Relaxed structures: Pm-3m ScPt3(111) on Fddd TiSi2(010)

3 cells of ScPt3(111) on 4 of TiSi2(010), with [11-2] along [100]; the film is strained by +0.9% and −1.8% in the plane and +0.6% along its normal. The learned potential PET-MAD placed the film on the substrate, for up to three pairs of terminations. DFT then relaxed up to 6 Å on each side of the interface, with the rest of the substrate held and the rest of the film rigid, and the same atoms of each slab alone.

The interface (54 Pt, 18 Sc, 48 Si and 24 Ti atoms), relaxed in r2SCAN+rVV10:
144
Lattice="9.5545 0 0 4.7772 8.5082 0 0 0 38.4" pbc="T T F"
Si 3.573 2.115 6.91
Si 8.35 2.115 6.91
Si 5.962 6.37 6.91
Si 10.739 6.37 6.91
Ti 2.394 4.252 7.443
Ti 7.171 4.252 7.443
Ti 4.782 8.506 7.443
Ti 9.56 8.506 7.443
Si 5.971 2.13 8.185
Si 10.749 2.13 8.185
Si 8.36 6.384 8.185
Si 13.137 6.384 8.185
Si 2.391 0.001 8.589
Si 7.168 0.001 8.589
Si 4.779 4.255 8.589
Si 9.556 4.255 8.589
Ti 3.581 2.128 9.517
Ti 8.358 2.128 9.517
Ti 5.969 6.383 9.517
Ti 10.746 6.383 9.517
Si 4.777 0.001 10.2
Si 9.554 0.001 10.2
Si 7.165 4.255 10.2
Si 11.942 4.255 10.2
Si 5.968 2.126 10.757
Si 10.745 2.126 10.757
Si 8.357 6.38 10.757
Si 13.134 6.38 10.757
Ti 2.389 0.001 11.49
Ti 7.166 0.001 11.49
Ti 4.778 4.255 11.49
Ti 9.555 4.255 11.49
Si 3.583 2.127 12.214
Si 8.36 2.127 12.214
Si 5.971 6.381 12.214
Si 10.749 6.381 12.214
Si 0 0 12.836
Si 4.777 0 12.836
Si 2.389 4.254 12.836
Si 7.166 4.254 12.836
Ti 1.196 2.13 13.614
Ti 5.983 2.12 13.597
Ti 8.356 6.383 13.613
Ti 13.131 6.384 13.579
Si 4.779 4.244 14.185
Si 2.391 0.001 14.275
Si 9.545 4.256 14.269
Si 11.951 8.506 14.296
Si 5.966 6.386 14.846
Si 3.585 2.119 14.876
Si 8.378 2.118 14.898
Si 10.738 6.392 14.882
Ti 7.166 4.255 15.642
Ti 11.92 4.263 15.579
Ti 9.546 8.501 15.627
Ti 4.798 8.503 15.659
Si 6.042 2.043 16.297
Si 8.36 6.375 16.344
Si 13.075 6.433 16.31
Si 1.227 2.14 16.394
Si 4.64 4.344 16.629
Si 2.386 0.011 16.964
Si 9.493 4.245 17.048
Si 11.94 8.488 17.03
Ti 5.922 6.304 17.535
Ti 3.735 2.177 17.623
Ti 8.376 2.111 17.677
Ti 10.755 6.342 17.669
Si 6.333 3.669 18.122
Si 11.857 4.152 18.149
Si 9.375 8.363 18.192
Si 4.907 8.494 18.237
Pt 7.208 8.37 19.488
Pt 9.651 4.084 19.558
Pt 4.777 4.16 19.848
Pt 4.779 1.326 20.038
Pt 12.016 5.598 20.007
Pt 4.832 6.917 19.985
Pt 9.553 1.361 20.073
Pt 7.24 2.72 20.051
Pt 9.615 6.973 20.053
Sc 11.981 8.388 20.059
Sc 7.311 5.547 20.184
Sc 2.389 2.628 20.297
Pt 8.028 4.121 22.329
Pt 5.616 5.537 22.313
Sc 10.409 5.516 22.343
Pt 8.019 6.961 22.339
Pt 12.785 6.963 22.331
Sc 5.634 8.352 22.334
Pt 10.404 8.374 22.348
Pt 3.243 1.245 22.371
Pt 7.99 1.288 22.356
Sc 5.606 2.727 22.369
Pt 10.372 2.696 22.378
Pt 3.243 4.127 22.355
Pt 1.623 1.277 24.651
Pt 6.4 1.277 24.651
Pt 4.011 2.695 24.651
Sc 8.789 2.695 24.651
Pt 6.4 4.113 24.651
Pt 11.177 4.113 24.651
Sc 4.011 5.531 24.651
Pt 8.789 5.531 24.651
Pt 6.4 6.949 24.651
Pt 11.177 6.949 24.651
Sc 8.789 8.367 24.651
Pt 13.566 8.367 24.651
Pt 4.808 1.277 26.958
Pt 9.585 1.277 26.958
Sc 2.419 2.695 26.958
Pt 7.196 2.695 26.958
Pt 4.808 4.113 26.958
Pt 9.585 4.113 26.958
Sc 7.196 5.531 26.958
Pt 11.973 5.531 26.958
Pt 4.808 6.949 26.958
Pt 9.585 6.949 26.958
Pt 7.196 8.367 26.958
Sc 11.973 8.367 26.958
Pt 3.203 1.272 29.237
Pt 7.98 1.284 29.236
Pt 10.369 2.696 29.238
Pt 3.203 4.12 29.236
Pt 7.98 4.108 29.237
Pt 5.592 5.532 29.238
Pt 12.758 6.944 29.237
Pt 7.98 6.956 29.236
Pt 10.369 8.368 29.238
Sc 5.585 2.695 29.274
Sc 10.362 5.531 29.274
Sc 5.585 8.367 29.274
Pt 1.58 1.246 31.525
Pt 6.358 1.308 31.523
Pt 4.004 2.696 31.519
Pt 6.357 4.082 31.525
Pt 11.135 4.144 31.523
Pt 8.781 5.532 31.519
Pt 11.135 6.918 31.525
Pt 6.358 6.981 31.523
Pt 13.558 8.368 31.519
Sc 8.764 2.697 31.559
Sc 3.986 5.533 31.559
Sc 8.764 8.369 31.559

The strained slab of Pm-3m ScPt3(111) alone (54 Pt and 18 Sc atoms), relaxed in r2SCAN+rVV10:
72
Lattice="9.5545 0 0 4.7772 8.5082 0 0 0 25.6" pbc="T T F"
Sc 2.451 2.685 7.032
Sc 7.228 5.521 7.032
Sc 12.006 8.357 7.032
Pt 4.854 1.297 7.096
Pt 9.625 1.253 7.085
Pt 7.211 2.683 7.098
Pt 4.848 4.089 7.085
Pt 9.632 4.133 7.096
Pt 11.988 5.519 7.098
Pt 9.626 6.925 7.085
Pt 4.854 6.969 7.096
Pt 7.211 8.355 7.098
Sc 5.621 2.69 9.318
Sc 10.398 5.526 9.318
Sc 5.62 8.362 9.318
Pt 3.228 1.274 9.368
Pt 8.008 1.266 9.368
Pt 10.398 2.687 9.363
Pt 3.231 4.103 9.368
Pt 8.005 4.11 9.368
Pt 5.62 5.523 9.363
Pt 8.008 6.939 9.368
Pt 12.782 6.946 9.368
Pt 10.398 8.359 9.363
Pt 1.622 1.276 11.646
Pt 6.399 1.276 11.646
Pt 4.011 2.693 11.646
Sc 8.788 2.693 11.646
Pt 6.399 4.112 11.646
Pt 11.176 4.112 11.646
Sc 4.011 5.53 11.646
Pt 8.788 5.53 11.646
Pt 6.399 6.948 11.646
Pt 11.176 6.948 11.646
Sc 8.788 8.366 11.646
Pt 13.565 8.366 11.646
Pt 4.807 1.276 13.953
Pt 9.584 1.276 13.953
Sc 2.418 2.693 13.953
Pt 7.195 2.693 13.953
Pt 4.807 4.112 13.953
Pt 9.584 4.112 13.953
Sc 7.195 5.53 13.953
Pt 11.973 5.53 13.953
Pt 4.807 6.948 13.953
Pt 9.584 6.948 13.953
Pt 7.195 8.366 13.953
Sc 11.973 8.366 13.953
Pt 3.202 1.27 16.232
Pt 7.979 1.282 16.231
Pt 10.368 2.695 16.233
Pt 3.202 4.118 16.231
Pt 7.979 4.106 16.232
Pt 5.591 5.531 16.233
Pt 12.757 6.942 16.232
Pt 7.979 6.954 16.231
Pt 10.368 8.367 16.233
Sc 5.584 2.694 16.269
Sc 10.361 5.53 16.269
Sc 5.584 8.366 16.269
Pt 1.579 1.244 18.52
Pt 6.357 1.307 18.518
Pt 4.003 2.694 18.514
Pt 6.357 4.08 18.52
Pt 11.134 4.143 18.518
Pt 8.78 5.531 18.514
Pt 11.134 6.917 18.52
Pt 6.357 6.979 18.518
Pt 13.557 8.367 18.514
Sc 8.763 2.695 18.554
Sc 3.986 5.531 18.554
Sc 8.763 8.367 18.554
